Relaxed structures from a DFT study of these cases:
- C on O's site with added F near the interface of amorphous Al2O3 on amorphous InGaZnO4
- C on O's site near the interface of amorphous Al2O3 on amorphous InGaZnO4

They can include metastable forms and reference structures, such as a clean host or a free molecule. Learned potentials proposed many of the starting structures, and made any amorphous part.

A periodic cell (Al52CGa20In20O157Zn20, charge +4), relaxed in r2SCAN:
270
Lattice="11 0 0 0 11 0 0 0 25.6374" pbc="T T T"
Ga 8.137 3.706 0.114
O 7.477 9.451 0.342
O 0.269 9.848 0.285
In 2.356 3.785 0.413
O 5.558 7.138 0.638
Zn 6.842 0.27 0.673
Zn 3.418 0.57 0.677
Ga 5.593 5.224 0.865
O 8.864 5.18 1.028
In 10.798 6.056 0.951
In 3.455 7.385 1.039
O 5.731 3.215 1.076
O 1.306 7.585 1.137
In 9.357 8.989 1.054
O 3.702 5.203 1.35
Zn 10.499 2.817 1.498
O 3.334 9.859 1.642
O 0.009 0.948 1.669
O 2.771 2.145 1.68
Zn 1.474 9.461 1.831
O 8.482 2.676 1.853
O 0.642 4.337 1.997
O 6.411 0.688 2.518
O 9.682 7.348 2.493
Ga 6.506 2.551 2.569
O 6.196 5.357 2.676
Zn 8.287 5.668 2.832
O 8.965 10.142 2.794
O 3.893 7.537 3.083
Ga 10.496 0.053 3.16
Zn 4.237 4.614 3.16
Ga 2.918 2.058 3.486
O 4.699 2.749 3.61
O 0.575 9.518 3.626
In 4.121 9.688 3.561
Zn 9.048 2.568 3.751
Ga 0.565 4.644 3.788
Ga 10.645 7.839 3.988
O 5.996 8.978 4.023
In 7.317 10.562 4.045
O 9.751 4.399 4.104
In 5.676 6.871 4.113
O 2.913 0.388 4.24
O 0.878 6.426 4.208
O 7.206 3.046 4.322
O 1.687 3.271 4.433
O 10.186 1.204 4.546
Zn 2.666 7.038 4.535
O 7.702 6.262 4.702
O 3.767 5.432 4.862
Ga 5.652 2.373 5.229
Zn 1.736 10.186 5.223
O 3.126 8.801 5.314
O 6.376 0.739 5.624
O 10.107 8.016 5.747
Zn 0.298 2.112 5.824
In 8.528 4.551 5.826
O 8.058 9.716 5.825
O 4.164 2.606 6.22
In 2.705 4.169 6.228
O 5.632 7.088 6.346
In 7.809 7.634 6.326
O 9.808 3.109 6.774
O 0.766 10.393 6.838
O 6.663 3.96 6.906
Zn 10.831 6.718 6.996
In 9.76 9.897 6.988
Zn 3.55 1.134 7.237
O 1.588 2.516 7.154
O 1.02 5.296 7.221
In 4.173 8.395 7.156
O 8.87 6.041 7.322
In 6.653 10.607 7.402
Zn 5.474 5.538 7.521
O 4.524 10.455 7.565
C 6.821 3.015 7.83
O 2.274 7.728 7.752
O 3.745 4.877 8.012
O 7.32 8.712 8.089
Ga 1.323 9.202 8.218
O 8.583 0.108 8.286
In 8.78 2.208 8.428
In 0.3 3.713 8.439
O 5.836 2.634 8.474
O 10.581 8.526 8.504
Zn 2.251 6.225 9.03
O 3.349 1.633 9.078
Ga 3.457 3.424 9.133
Zn 8.357 5.52 9.176
O 6.332 5.829 9.303
O 4.65 8.348 9.291
O 10.72 1.5 9.418
O 2.164 10.224 9.431
O 9.468 3.995 9.527
Zn 1.587 1.103 9.722
O 1.852 4.139 9.799
Ga 3.981 10.046 9.765
In 6.648 8.063 9.901
Ga 10.26 7.79 10.231
O 5.574 10.854 10.241
O 0.634 6.618 10.338
Zn 5.985 1.728 10.424
O 8.536 7.067 10.39
In 9.479 0.188 10.548
O 7.981 1.725 10.5
O 4.686 3.471 10.597
Ga 5.106 5.283 10.613
O 3.499 6.276 10.673
O 9.987 9.332 11.277
O 2.155 1.528 11.564
In 9.279 3.055 11.555
In 1.421 5.179 11.703
O 3.537 9.452 11.716
Ga 4.299 7.622 11.809
O 6.034 8.573 11.932
Ga 3.537 2.62 11.984
O 5.692 6.086 12.149
Zn 7.829 6.401 12.229
O 0.088 3.597 12.262
Zn 5.245 10.504 12.252
O 10.093 1.018 12.423
O 5.009 1.534 12.399
O 8.208 4.586 12.394
O 3.012 4.17 12.733
Ga 0.898 1.292 12.876
Ga 9.935 9.042 13.155
Ga 2.368 9.145 13.213
O 8.393 7.94 13.268
O 3.37 7.401 13.373
O 0.63 8.281 13.369
Zn 4.471 5.132 13.494
O 0.572 5.611 13.61
O 7.834 2.19 13.727
O 1.564 10.781 13.733
Ga 6.003 2.129 13.825
Ga 6.729 8.554 13.783
O 5.963 3.941 14.009
O 6.272 10.335 13.999
Al 0.084 3.986 14.101
Al 7.814 4.106 14.052
O 0.832 2.371 14.331
Al 0.648 7.004 14.621
O 9.597 10.056 14.631
In 9.313 1.139 14.844
O 9.443 3.782 14.84
O 7.54 5.677 14.973
O 3.152 9.29 14.992
O 5.768 7.693 15.171
O 4.185 5.774 15.343
Al 3.687 7.578 15.277
O 5.33 1.521 15.432
Al 1.961 10.499 15.497
O 2.026 6.804 15.638
O 10.239 7.302 15.623
Al 6.171 10.982 15.665
O 3.076 3.436 15.759
Al 5.896 5.755 15.798
O 0.686 4.272 15.973
Al 2.472 5.087 16.035
Al 1.415 2.523 16.058
Al 8.663 6.57 16.067
O 7.809 0.345 16.216
O 2.276 1.012 16.25
Al 9.88 9.05 16.17
O 8.201 8.334 16.311
O 0.567 9.7 16.29
Al 4.581 2.838 16.435
O 10.525 1.893 16.508
Al 9.801 3.593 16.675
O 5.76 4.166 16.744
O 5.528 9.789 16.758
Al 6.544 8.291 16.909
O 8.063 2.825 17.227
O 8.921 5.166 17.164
O 6.69 6.467 17.312
O 3.952 7.71 17.257
Al 7.28 4.339 17.613
O 2.784 10.219 17.713
Al 7.858 1.175 17.779
O 2.503 5.244 17.803
Al 4.217 9.338 17.848
O 4.261 2.011 17.928
O 1.535 2.604 18.008
Al 1.058 9.63 17.999
Al 2.631 1.074 18.116
Al 2.731 6.907 18.301
O 10.148 9.128 18.35
O 10.318 3.543 18.474
O 1.365 7.987 18.504
O 6.433 0.565 18.643
Al 10.86 1.798 18.587
Al 1.152 4.325 18.616
O 9.29 0.821 18.732
O 6.728 8.553 18.693
O 0.857 0.222 18.775
O 0.114 5.773 18.846
Al 7.191 6.833 19.118
Al 9.448 5.088 19.175
Al 10.695 7.47 19.188
O 7.433 4.799 19.301
O 8.936 6.885 19.259
Al 5.066 1.55 19.452
O 4.546 9.379 19.644
Al 9.443 10.277 19.567
Al 6.356 10.011 19.782
O 3.334 0.916 19.877
O 3.422 6.766 19.929
O 1.855 4.247 20.311
O 5.922 6.447 20.32
O 0.406 1.91 20.396
O 5.921 2.87 20.399
O 7.975 10.171 20.484
Al 0.926 0.198 20.665
Al 6.109 4.682 20.732
Al 4.801 7.797 20.735
O 2.041 9.778 20.822
O 5.573 0.401 20.911
O 9.706 4.737 20.9
O 0.081 7.512 20.926
Al 3.714 10.496 20.935
Al 2.904 5.492 21.036
O 10.424 10.308 20.993
Al 1.238 3.005 21.423
O 6.147 8.815 21.493
O 4.334 4.6 21.636
Al 6.509 1.766 21.73
Al 1.628 8.174 21.718
Al 10.991 5.818 21.751
O 3.559 8.252 22.001
O 1.761 6.284 22.122
Al 7.569 9.61 22.103
O 8.181 2.304 22.206
O 7.146 4.861 22.236
Al 8.823 4.154 22.344
O 0.917 0.45 22.5
O 2.611 2.452 22.472
O 0.327 3.94 22.57
Al 10.569 10.191 22.789
O 3.812 10.94 22.76
Al 4.056 3.371 22.883
O 9.023 9.056 22.939
O 9.756 5.981 23.041
O 7.047 0.096 23.104
O 5.512 2.351 23.107
O 0.726 8.837 23.248
Al 2.383 0.849 23.277
Al 6.526 5.791 23.608
O 4.965 6.464 23.612
Al 4.086 7.935 23.625
Al 8.418 1.367 23.722
Al 9.204 7.461 23.712
Al 5.304 10.836 23.723
O 9.884 0.413 24.15
O 9.19 3.643 24.149
Al 10.96 3.899 24.244
O 7.518 7.172 24.211
O 5.305 9.14 24.262
O 3.941 3.432 24.668
O 2.769 8.046 24.783
O 2.029 0.591 24.955
Al 5.586 2.587 24.985
O 6.577 4.599 24.961
Al 0.984 8.37 24.969
O 7.434 1.934 25.12
O 0.94 5.088 25.096
O 10.192 7.653 25.194
Al 6.468 8.21 25.222
O 5.122 0.77 25.262
O 0.334 2.543 25.338
Al 0.293 0.687 25.458

A periodic cell (Al52CGa20In20O157Zn20, charge +4), relaxed in r2SCAN:
270
Lattice="11 0 0 0 11 0 0 0 25.6374" pbc="T T T"
Ga 8.323 3.577 0.18
O 0.337 10.014 0.226
O 7.538 9.362 0.344
In 2.503 3.792 0.414
Zn 6.814 0.137 0.655
Zn 3.538 0.471 0.679
O 5.639 7.02 0.74
Ga 5.665 5.082 0.989
In 10.847 6.015 0.964
O 8.868 5.205 1.084
In 3.48 7.333 1.079
In 9.454 9.101 1.062
O 5.787 3.002 1.157
O 1.312 7.642 1.155
O 3.78 5.136 1.447
Zn 10.978 2.395 1.459
O 9.091 2.538 1.533
O 2.955 2.123 1.621
O 3.285 9.806 1.7
O 0.779 4.215 1.943
Zn 1.409 9.596 1.898
O 5.838 0.163 2.403
O 9.741 7.424 2.444
O 9.052 10.442 2.637
O 0.711 0.993 2.661
Ga 5.95 2.025 2.667
O 6.222 5.157 2.799
Zn 8.294 5.86 2.77
O 4.077 7.496 3.065
Ga 2.338 1.781 3.295
Zn 4.24 4.445 3.305
Zn 8.855 2.889 3.386
In 4.438 9.652 3.42
Ga 10.479 0.005 3.607
Ga 0.737 4.553 3.717
O 7.408 1.806 3.775
O 4.588 2.584 3.809
O 0.575 9.411 3.781
O 1.039 6.363 3.979
In 5.863 6.835 4.036
Ga 10.699 7.709 3.986
O 6.275 8.892 4.042
In 7.408 10.682 4.1
O 10 4.129 4.305
O 3.131 0.427 4.374
O 1.648 3.111 4.479
Zn 2.824 6.986 4.461
O 7.925 6.361 4.6
O 3.574 5.261 4.904
O 10.075 0.894 5.139
Ga 4.592 1.405 5.237
O 3.28 8.755 5.227
Zn 1.892 10.07 5.215
O 6.83 3.728 5.485
O 8.595 9.606 5.516
O 5.92 0.258 5.65
O 10.222 7.36 5.726
Zn 10.937 2.455 5.804
In 9.447 5.242 6.018
O 5.571 7.06 6.173
In 7.734 7.874 6.243
In 2.597 4.064 6.342
C 6.451 4.202 6.431
O 3.959 2.351 6.637
Zn 0.755 6.939 6.758
O 0.959 10.559 6.825
O 0.645 5.066 6.883
In 9.77 10.605 6.878
O 9.534 3.299 7.015
In 4.365 8.593 7.045
O 1.314 2.495 7.184
O 8.241 6.18 7.392
Zn 2.594 1.024 7.476
Zn 5.492 5.708 7.537
O 2.082 7.877 7.691
O 3.975 10.576 7.71
In 6.205 0.076 7.78
O 6.616 8.968 7.765
O 3.903 4.684 7.932
O 8.328 0.384 8.111
Ga 1.144 9.393 8.252
O 6.194 2.168 8.445
In 8.361 2.429 8.538
Ga 4.473 2.976 8.468
O 10.353 9.063 8.543
In 0.182 3.669 8.615
Zn 8.174 5.67 9.245
O 4.305 8.3 9.198
O 3.245 1.795 9.273
O 10.639 1.511 9.36
O 6.153 6.061 9.355
Zn 2.428 7.08 9.415
O 9.219 4.095 9.622
O 1.961 10.191 9.644
Ga 3.826 10.067 9.748
In 6.429 8.326 9.775
Zn 1.419 1.049 9.881
O 1.669 4.13 9.968
O 5.631 10.642 9.955
Ga 10.108 8.045 10.125
O 4.795 3.519 10.349
O 0.573 6.952 10.302
O 8.364 7.351 10.284
Zn 6.006 1.628 10.537
O 7.995 1.731 10.606
Ga 4.961 5.317 10.602
In 9.535 0.315 10.668
O 3.409 6.392 10.827
Ga 2.965 3.048 10.943
O 9.909 9.444 11.364
O 2.087 1.551 11.578
In 9.138 3.156 11.689
In 1.293 5.384 11.688
O 3.567 9.479 11.733
Ga 4.359 7.6 12.006
O 6.042 8.581 11.974
Zn 7.645 6.523 12.108
O 5.574 6.062 12.188
O 5.228 1.359 12.262
O 10.907 3.866 12.301
O 2.97 4.213 12.384
O 8.081 4.735 12.432
Zn 5.224 10.458 12.372
O 10.142 1.139 12.547
Ga 0.979 1.363 12.971
Ga 9.918 9.03 13.195
Ga 2.373 9.218 13.241
O 8.405 7.893 13.303
O 0.636 8.331 13.403
Zn 4.326 4.873 13.495
O 3.293 7.496 13.46
Ga 5.992 2.118 13.701
O 7.864 2.297 13.709
O 0.798 5.662 13.74
O 1.571 10.83 13.796
Ga 6.798 8.555 13.883
O 5.909 3.912 14.05
Al 0.06 4.104 14.112
Al 7.757 4.187 14.086
O 6.343 10.308 14.075
O 0.864 2.532 14.327
O 9.575 10.069 14.65
Al 0.71 7.094 14.691
In 9.33 1.175 14.794
O 9.431 3.941 14.865
O 7.48 5.709 15.039
O 3.193 9.363 15.039
O 5.745 7.709 15.222
O 4.139 5.795 15.293
Al 3.69 7.628 15.305
O 5.356 1.541 15.367
Al 1.986 10.536 15.549
O 10.249 7.344 15.628
Al 6.213 0.03 15.693
O 3.07 3.489 15.748
Al 5.837 5.797 15.821
O 2.033 6.91 15.789
Al 2.464 5.143 16.049
Al 8.684 6.585 16.047
Al 1.401 2.589 16.061
O 0.674 4.331 16.08
O 7.857 0.414 16.216
Al 9.868 9.083 16.182
O 2.26 1.077 16.254
O 8.185 8.338 16.309
O 0.565 9.73 16.3
Al 4.607 2.87 16.357
O 10.519 1.949 16.473
Al 9.811 3.656 16.689
O 5.743 4.209 16.759
O 5.566 9.833 16.795
Al 6.535 8.296 16.942
O 8.074 2.914 17.242
O 8.947 5.24 17.208
O 3.996 7.747 17.277
O 6.661 6.474 17.373
Al 7.275 4.435 17.616
O 2.778 10.264 17.688
Al 7.92 1.255 17.764
O 2.537 5.27 17.821
Al 4.218 9.389 17.829
O 4.301 2.03 17.86
O 1.544 2.619 18.042
Al 1.052 9.659 18.002
Al 2.672 1.129 18.087
Al 2.738 6.945 18.283
O 10.152 9.146 18.354
O 10.338 3.565 18.509
O 6.499 0.615 18.611
Al 10.901 1.832 18.642
Al 1.168 4.363 18.599
O 1.39 8.042 18.559
O 6.771 8.579 18.714
O 0.864 0.224 18.828
O 9.325 0.875 18.759
O 0.137 5.805 18.883
Al 9.466 5.111 19.217
Al 7.226 6.861 19.153
Al 10.721 7.496 19.237
O 7.472 4.84 19.329
O 8.968 6.917 19.349
Al 5.125 1.608 19.382
O 4.569 9.414 19.621
Al 9.479 10.313 19.558
Al 6.404 10.059 19.745
O 3.395 0.965 19.827
O 3.446 6.795 19.91
O 1.905 4.258 20.291
O 5.95 2.921 20.359
O 5.957 6.476 20.359
O 0.471 1.889 20.485
O 8.02 10.162 20.484
Al 0.968 0.194 20.706
Al 4.813 7.814 20.721
O 5.635 0.452 20.848
Al 6.153 4.718 20.754
O 9.755 4.716 20.938
O 2.133 9.851 20.94
Al 3.819 10.569 20.87
Al 2.951 5.506 21.013
O 0.144 7.533 20.97
O 10.478 10.305 20.993
Al 1.341 3.03 21.421
O 6.119 8.85 21.485
O 4.373 4.618 21.63
Al 6.527 1.822 21.678
Al 0.04 5.803 21.785
Al 1.71 8.145 21.766
O 3.599 8.133 22.048
O 1.804 6.249 22.131
Al 7.585 9.536 22.07
O 8.2 2.26 22.213
O 7.183 4.825 22.285
O 2.728 2.401 22.413
Al 8.87 4.131 22.387
O 0.435 3.915 22.594
Al 10.504 9.993 22.726
O 3.969 10.868 22.68
O 0.935 0.414 22.755
Al 4.134 3.386 22.885
O 9.02 8.885 22.86
O 5.59 2.38 23.087
O 9.816 5.933 23.079
O 7.075 10.969 23.108
Al 2.593 0.797 23.202
O 0.769 8.8 23.276
Al 8.363 1.226 23.678
Al 6.567 5.655 23.727
O 4.997 6.313 23.736
Al 4.131 7.789 23.666
Al 5.379 10.673 23.726
Al 9.223 7.373 23.776
O 9.806 0.232 23.97
O 9.271 3.618 24.167
Al 0.04 3.77 24.255
O 7.559 7.046 24.29
O 5.346 8.997 24.314
Al 0.492 0.55 24.709
O 4.032 3.407 24.666
O 2.803 7.949 24.805
O 2.29 0.487 24.866
Al 5.69 2.529 24.99
Al 1.036 8.381 25.02
O 7.486 1.819 25.122
O 6.645 4.441 25.074
O 0.975 4.969 25.13
O 5.182 0.694 25.187
O 0.437 2.285 25.189
O 10.246 7.685 25.217
Al 6.522 8.088 25.299

A periodic cell (Al52CGa20In20O157Zn20, charge +4), relaxed in r2SCAN:
270
Lattice="11 0 0 0 11 0 0 0 25.6374" pbc="T T T"
O 7.483 9.358 0.276
Ga 8.186 3.615 0.393
In 2.448 3.765 0.384
O 0.279 9.834 0.374
Zn 6.841 0.145 0.585
Zn 3.478 0.4 0.657
O 5.637 7.084 0.751
Ga 5.633 5.164 0.939
In 10.853 6.045 1.001
In 3.493 7.363 1.044
In 9.346 9.001 1.041
O 5.81 3.097 1.115
O 8.886 5.233 1.157
O 1.338 7.548 1.19
O 3.744 5.167 1.333
O 3.001 2.105 1.613
O 3.23 9.698 1.641
Zn 10.815 2.83 1.691
O 8.909 2.63 1.85
O 0.406 0.939 1.9
Zn 1.363 9.362 2.011
O 0.844 4.455 2.111
O 5.824 0.255 2.348
O 8.837 10.541 2.438
Ga 5.818 2.088 2.563
O 9.643 7.501 2.56
O 6.076 5.166 2.811
Zn 8.507 5.745 2.938
O 4.008 7.421 3.089
Ga 10.386 0.155 3.176
Zn 4.163 4.61 3.213
Ga 2.651 1.91 3.372
In 4.29 9.711 3.428
O 0.338 9.559 3.74
O 4.464 2.639 3.802
Zn 8.804 2.747 3.772
O 6.155 8.941 3.816
Ga 0.865 4.719 3.93
In 7.332 10.617 3.921
O 7.019 1.98 4.035
In 5.9 6.924 3.953
O 2.995 0.31 4.183
O 9.917 4.356 4.256
O 0.735 6.639 4.347
Zn 2.602 7.086 4.299
Ga 10.229 7.987 4.256
O 1.424 2.901 4.371
O 2.848 5.103 4.566
O 7.865 6.393 4.634
O 9.924 1.103 4.722
O 8.744 9.364 5.116
Zn 1.746 10.167 5.094
Ga 5.393 1.755 5.228
O 3.095 8.778 5.173
C 6.159 4.535 5.493
O 6.035 0.109 5.624
Zn 0.119 2.308 5.762
O 6.885 3.765 5.91
In 9.438 5.147 6.139
O 9.991 7.328 6.07
O 5.536 7.214 6.151
In 7.794 7.79 6.346
In 2.731 3.99 6.357
O 4.281 2.367 6.535
Zn 0.836 6.848 6.513
In 9.662 10.668 6.452
O 0.699 10.436 6.669
O 0.775 4.973 6.865
O 9.727 3.175 6.955
In 4.107 8.53 6.977
O 1.543 2.361 7.113
Zn 2.953 1.036 7.344
O 7.928 5.879 7.403
Zn 5.744 5.885 7.577
O 4.089 10.521 7.646
O 8.33 0.466 7.683
O 4.221 4.69 7.726
O 1.945 7.898 7.672
In 6.263 10.944 7.768
O 6.994 8.934 7.888
Ga 0.977 9.432 8.206
O 6.314 2.072 8.501
In 8.481 2.356 8.495
Ga 4.692 3.012 8.457
In 0.299 3.588 8.58
O 10.287 9.295 8.883
O 4.335 8.244 9.085
O 3.402 1.836 9.175
O 10.771 1.498 9.254
Zn 8.208 5.58 9.338
Zn 2.408 7.134 9.424
O 6.204 6.103 9.465
O 2.029 10.212 9.469
O 9.299 4.012 9.573
Zn 1.591 1.087 9.739
Ga 3.861 9.97 9.726
In 6.508 8.296 9.824
O 1.784 4.128 9.901
O 5.685 10.519 9.905
O 4.871 3.564 10.315
O 0.621 6.927 10.339
O 8.44 7.246 10.348
Ga 10.146 8.007 10.261
In 9.812 0.152 10.543
Zn 6.191 1.454 10.509
O 8.179 1.515 10.492
Ga 4.994 5.334 10.66
O 3.451 6.422 10.807
Ga 3.077 3.043 10.894
O 2.18 1.544 11.495
O 9.885 9.364 11.507
In 9.208 2.989 11.683
In 1.328 5.333 11.669
O 3.572 9.444 11.685
Ga 4.388 7.573 12.036
O 6.055 8.565 11.987
O 5.321 1.309 12.193
Zn 7.706 6.439 12.174
O 10.964 3.803 12.264
O 3.035 4.204 12.345
O 5.601 6.044 12.26
O 10.257 1.088 12.421
O 8.129 4.62 12.37
Zn 5.21 10.417 12.395
Ga 1.059 1.361 12.903
Ga 9.921 8.991 13.302
Ga 2.383 9.185 13.25
O 8.411 7.831 13.374
Zn 4.358 4.814 13.53
O 3.304 7.483 13.466
O 0.658 8.326 13.461
Ga 6.038 2.045 13.68
O 7.921 2.21 13.659
O 0.757 5.657 13.692
O 1.653 10.836 13.761
Ga 6.805 8.526 13.902
O 5.961 3.838 14.001
Al 7.79 4.128 14.047
Al 0.094 4.066 14.089
O 6.333 10.278 14.084
O 0.896 2.484 14.302
Al 0.72 7.054 14.706
O 9.586 10.063 14.722
In 9.35 1.15 14.842
O 9.453 3.874 14.833
O 7.502 5.667 15.001
O 3.221 9.341 15.041
O 5.757 7.679 15.232
O 5.357 1.508 15.345
O 4.166 5.767 15.292
Al 3.705 7.604 15.324
Al 2.024 10.534 15.531
O 3.105 3.467 15.739
O 10.268 7.335 15.654
Al 6.206 10.998 15.706
Al 5.865 5.777 15.813
O 2.055 6.861 15.781
Al 1.436 2.57 16.046
O 0.7 4.313 16.008
Al 8.687 6.578 16.022
Al 2.487 5.109 16.07
O 7.839 0.41 16.227
O 2.305 1.065 16.253
O 8.194 8.321 16.317
Al 9.898 9.073 16.266
O 0.615 9.721 16.291
Al 4.629 2.83 16.37
O 10.557 1.935 16.476
Al 9.835 3.642 16.665
O 5.772 4.176 16.727
O 5.576 9.799 16.807
Al 6.55 8.271 16.959
O 8.098 2.888 17.232
O 8.963 5.22 17.169
O 3.998 7.718 17.292
O 6.679 6.441 17.36
Al 7.293 4.406 17.602
O 2.831 10.267 17.704
Al 7.898 1.236 17.786
O 2.542 5.234 17.844
O 4.339 2.026 17.896
Al 4.245 9.355 17.867
O 1.569 2.626 18.016
Al 1.118 9.669 17.988
Al 2.694 1.132 18.107
Al 2.744 6.915 18.306
O 10.147 9.163 18.308
O 10.361 3.577 18.47
O 1.399 8.034 18.514
O 6.492 0.588 18.645
Al 10.902 1.821 18.592
O 9.329 0.857 18.731
Al 1.179 4.333 18.657
O 6.747 8.538 18.733
O 0.883 0.227 18.784
O 0.17 5.822 18.867
Al 9.489 5.127 19.141
Al 7.222 6.824 19.161
Al 10.723 7.522 19.158
O 7.498 4.816 19.312
O 8.975 6.92 19.269
Al 5.144 1.591 19.452
Al 9.47 10.315 19.575
O 4.561 9.382 19.657
Al 6.381 10.018 19.792
O 3.372 0.985 19.859
O 3.44 6.752 19.934
O 0.423 1.909 20.383
O 1.825 4.226 20.383
O 5.968 6.423 20.378
O 6.028 2.848 20.459
O 8.003 10.178 20.492
Al 0.955 0.204 20.667
Al 4.828 7.783 20.744
Al 6.21 4.654 20.79
O 2.114 9.81 20.849
O 5.579 0.401 20.878
O 9.806 4.813 20.867
O 0.102 7.649 20.903
Al 3.775 10.578 20.902
Al 2.91 5.478 21.047
O 10.45 10.323 21.006
Al 1.168 2.983 21.49
O 6.164 8.813 21.501
O 4.357 4.606 21.659
Al 10.945 6.01 21.655
Al 1.679 8.222 21.742
Al 6.609 1.68 21.822
O 3.574 8.132 22.041
O 1.701 6.259 22.096
Al 7.59 9.622 22.12
O 8.298 2.295 22.284
Al 9.043 4.107 22.335
O 7.285 4.811 22.284
O 0.941 0.48 22.493
O 2.581 2.507 22.558
O 0 3.591 22.649
O 3.83 10.945 22.732
Al 10.595 10.229 22.82
Al 4.102 3.364 22.894
O 6.967 0.075 23.033
O 9.819 5.966 23.047
O 9.051 9.063 22.977
O 5.582 2.39 23.114
Al 2.408 0.845 23.287
O 0.765 8.871 23.282
Al 6.631 5.676 23.683
O 5.071 6.391 23.744
Al 9.247 7.449 23.741
Al 4.112 7.815 23.653
Al 5.308 10.739 23.697
Al 8.683 1.657 23.911
O 7.585 7.094 24.243
O 9.993 0.462 24.25
O 5.287 9.054 24.291
O 9.219 3.469 24.396
Al 10.988 3.765 24.358
O 4.026 3.422 24.68
O 2.771 7.934 24.784
O 2.085 0.471 24.951
Al 5.652 2.523 24.976
Al 1.014 8.375 25.009
O 6.67 4.528 25.088
O 0.939 5.023 25.111
O 5.117 0.715 25.201
O 7.456 1.833 25.22
O 10.248 7.632 25.217
Al 6.474 8.097 25.214
O 0.522 2.487 25.471
Al 0.413 0.644 25.571
